Relaxed structures from a DFT study of the aqueous equilibrium [WF5(H2O)] + F⁻ ⇌ [WF6]⁻ + H2O

They can include metastable forms and fragments. Learned potentials proposed many of the starting structures.

A dissolved species (5 F, 2 H, 1 O and 1 W atoms, doublet), relaxed in B3LYP-D4 in a continuum of water:
9
pbc="F F F"
W 0.317 0.507 -0.176
F -0.266 1.393 1.359
F -1.237 1.131 -1.123
F 1.849 -0.133 0.793
F 0.838 -0.476 -1.675
F 1.304 2.017 -0.774
O -0.752 -1.162 0.449
H -1.67 -1.368 0.189
H -0.383 -1.907 0.959

A dissolved species (5 F, 4 H, 2 O and 1 W atoms, doublet), relaxed in B3LYP-D4 in a continuum of water:
12
pbc="F F F"
W 0.199 0.455 -0.492
F -1.599 -0.116 -0.845
F 1.241 0.885 1.065
F 0.142 0.038 -2.397
F -0.187 2.284 -0.859
F 2.032 0.634 -1.119
O 0.633 -1.554 -0.074
O -1.119 0.751 1.309
H 0.177 -2.071 0.614
H 1.048 -2.163 -0.713
H -1.905 0.18 1.346
H -0.663 0.678 2.166

A dissolved species with 12 outer waters (5 F, 26 H, 13 O and 1 W atoms, doublet), relaxed in B3LYP-D4 in a continuum of water:
45
pbc="F F F"
W -0.626 -2.584 1.033
F -1.637 -3.258 -0.45
F 0.412 -1.918 2.524
F -0.608 -4.344 1.835
F 1.012 -3.004 0.191
F -2.242 -2.254 1.953
O -0.659 -0.791 0.21
H -0.888 -0.605 -0.783
H -0.37 0.146 0.682
O 3.839 0.918 1.178
H 3.261 1.224 0.446
H 4.266 0.11 0.811
O 1.928 1.462 -0.825
H 1.16 1.591 -0.225
H 1.896 2.185 -1.469
O -3.129 3.063 -0.823
H -2.392 3.288 -1.411
H -3.384 2.136 -1.069
O -3.834 0.44 -1.241
H -3.824 0.225 -0.277
H -3.025 0.033 -1.606
O 1.811 0.548 2.991
H 2.596 0.601 2.388
H 1.522 -0.38 2.957
O 0.024 1.354 1.177
H 0.625 1.17 1.954
H -0.781 1.851 1.482
O 4.81 -1.361 -0.135
H 4.038 -1.338 -0.748
H 5.58 -1.171 -0.691
O -1.211 -0.261 -2.21
H -0.61 -0.824 -2.777
H -0.928 0.654 -2.37
O -2.334 2.493 1.699
H -2.616 2.825 0.804
H -2.493 3.216 2.325
O 2.403 -1.166 -1.542
H 1.926 -1.702 -0.885
H 2.183 -0.23 -1.316
O 0.562 -1.779 -3.509
H 0.831 -1.466 -4.387
H 1.321 -1.568 -2.911
O -3.831 0.141 1.512
H -3.284 -0.612 1.787
H -3.298 0.941 1.72

A dissolved species with 12 outer waters (5 F, 26 H, 13 O and 1 W atoms, doublet), relaxed in B3LYP-D4 in a continuum of water:
45
pbc="F F F"
W 0.306 1.631 2.566
F -1.026 0.559 3.46
F 1.61 2.76 1.696
F 0.662 2.537 4.234
F 1.605 0.351 3.017
F -0.986 2.952 2.166
O -0.044 0.723 0.847
H -0.879 0.173 0.557
H 0.66 0.698 0.035
O 3.356 -0.705 0.495
H 2.932 -1.607 0.524
H 3.189 -0.328 1.373
O -1.353 3.291 -0.792
H -0.473 3.004 -1.083
H -1.296 3.29 0.178
O 2.268 3.219 -1.024
H 2.031 3.307 -0.082
H 1.708 3.861 -1.487
O -0.243 -1.175 -2.193
H -0.806 -0.727 -2.872
H 0.436 -0.519 -1.927
O 1.585 0.596 -1.004
H 1.871 1.53 -1.169
H 2.338 0.137 -0.529
O -3.111 1.331 -1.528
H -4.02 1.664 -1.493
H -2.528 2.088 -1.261
O 0.417 -3.177 2.655
H 0.223 -4.082 2.939
H -0.468 -2.749 2.535
O -1.922 -0.665 -0.104
H -1.363 -1.007 -0.849
H -2.518 -0.004 -0.536
O 0.779 -3.667 -1.803
H 1.368 -3.911 -2.533
H 0.401 -2.79 -2.058
O 2.183 -3.13 0.537
H 1.688 -3.326 -0.293
H 1.512 -3.158 1.26
O -1.996 -1.894 2.393
H -1.795 -1.089 2.904
H -2.071 -1.562 1.472
O -2.045 0.132 -3.785
H -2.479 0.629 -3.052
H -1.704 0.811 -4.386

A dissolved species (6 F and 1 W atoms, charge -1, doublet), relaxed in B3LYP-D4 in a continuum of water:
7
pbc="F F F"
W 0 0 0
F 1.543 0.261 1.111
F -1.543 -0.261 -1.111
F 0.013 1.804 -0.6
F -1.198 0.4 1.449
F -0.013 -1.804 0.6
F 1.198 -0.4 -1.449

A dissolved species (6 F and 1 W atoms, charge -1, doublet), relaxed in B3LYP-D4 in a continuum of water:
7
pbc="F F F"
W 0 0 0
F -0.969 1.63 -0.144
F -1.506 -0.828 0.887
F -0.624 -0.64 -1.684
F 1.506 0.829 -0.886
F 0.969 -1.631 0.144
F 0.624 0.64 1.684

A dissolved species (6 F, 2 H, 1 O and 1 W atoms, charge -1, doublet), relaxed in B3LYP-D4 in a continuum of water:
10
pbc="F F F"
W 0.169 -0.147 0.556
F 1.127 1.497 0.931
F 1.516 -0.621 -0.745
F -0.474 -0.215 2.407
F 1.52 -1.169 1.542
F -1.496 0.832 0.566
F -0.793 -1.783 0.15
O -0.329 0.67 -1.5
H -1.28 0.784 -1.671
H 0.039 0.152 -2.237

A dissolved species with 12 outer waters (6 F, 24 H, 12 O and 1 W atoms, charge -1, doublet), relaxed in B3LYP-D4 in a continuum of water:
43
pbc="F F F"
W -1.562 2.234 1.025
F -2.299 3.8 1.749
F -0.879 0.643 0.324
F -2.154 2.796 -0.735
F -3.249 1.301 1.259
F -0.966 1.682 2.785
F 0.099 3.165 0.787
O 0.863 -2.037 3.467
H 0.373 -2.479 2.722
H 1.598 -2.633 3.676
O 4.829 -0.898 -0.298
H 4.791 -1.865 -0.288
H 3.888 -0.61 -0.203
O -3.715 -0.914 -0.531
H -3.63 -0.08 -0.036
H -2.939 -0.937 -1.139
O 2.03 4.614 -1.414
H 2.576 4.948 -2.141
H 1.92 3.654 -1.606
O -3.18 -2.721 1.449
H -3.401 -2.096 0.711
H -3.682 -3.526 1.255
O -0.458 -3.199 1.418
H -0.113 -2.806 0.583
H -1.43 -3.023 1.413
O 2.214 -0.081 -0.056
H 2.016 0.686 -0.645
H 1.981 0.186 0.87
O 0.594 -2.059 -0.884
H 1.213 -1.335 -0.585
H 1.141 -2.682 -1.386
O -0.798 1.527 -2.885
H -1.066 0.595 -2.696
H -1.336 2.059 -2.271
O -1.535 -1.054 -2.246
H -1.706 -1.627 -3.008
H -0.752 -1.453 -1.783
O 1.707 1.889 -1.921
H 0.795 1.741 -2.293
H 2.312 1.671 -2.646
O 1.655 0.427 2.578
H 1.398 -0.47 2.912
H 0.858 0.967 2.713

A dissolved species with 12 outer waters (6 F, 24 H, 12 O and 1 W atoms, charge -1, doublet), relaxed in B3LYP-D4 in a continuum of water:
43
pbc="F F F"
W 2.411 -0.568 -0.195
F 3.873 -1.392 0.769
F 0.94 0.267 -1.129
F 3.305 1.145 -0.084
F 1.566 -0.225 1.447
F 1.492 -2.273 -0.281
F 3.244 -0.93 -1.822
O -2.638 -2.851 0.671
H -1.768 -3.032 1.094
H -2.733 -1.868 0.696
O -2.284 -2.971 -2.034
H -1.535 -3.551 -2.239
H -2.393 -3.026 -1.048
O 0.765 2.898 -3.405
H -0.154 2.718 -3.082
H 1.079 2.05 -3.753
O -1.724 2.511 -2.291
H -1.845 1.542 -2.244
H -1.442 2.779 -1.388
O 3.606 -3.988 1.944
H 4.438 -4.462 1.797
H 3.743 -3.121 1.52
O 1.857 3.492 -0.94
H 1.565 3.26 -1.856
H 2.399 2.737 -0.648
O -1.627 -0.31 -2.054
H -1.839 -1.273 -2.144
H -0.693 -0.274 -1.778
O -0.615 3.303 0.16
H 0.318 3.413 -0.169
H -0.877 4.172 0.502
O -0.922 1.254 1.922
H -0.103 0.734 1.874
H -0.773 2.023 1.313
O -1.538 2.021 4.507
H -0.742 2.429 4.878
H -1.281 1.763 3.59
O -2.866 -0.103 0.462
H -2.47 -0.091 -0.438
H -2.197 0.355 1.023
O -0.121 -3.299 1.8
H 0.082 -4.234 1.954
H 0.497 -3.024 1.097
